Relaxed structures: bilayer Na2Hf(OH)6

The layers stand free in vacuum.

One layer alone (6 H, 1 Hf, 2 Na and 6 O atoms), relaxed in r2SCAN+rVV10:
15
Lattice="5.9243 0 0 -2.9621 5.1306 0 0 0 25.92" pbc="T T F"
H 0.229 1.602 13.373
H -1.689 4.132 13.373
H 1.46 4.527 13.373
O 0.739 1.833 14.151
O -1.744 3.574 14.151
O 1.005 4.854 14.151
Na 2.962 1.71 14.911
Hf 0 3.42 15.287
Na 0 0 15.658
O -1.007 1.986 16.419
O 1.746 3.266 16.419
O -0.739 5.01 16.419
H 2.725 0.113 17.202
H 4.464 2.304 17.202
H 1.697 2.714 17.202
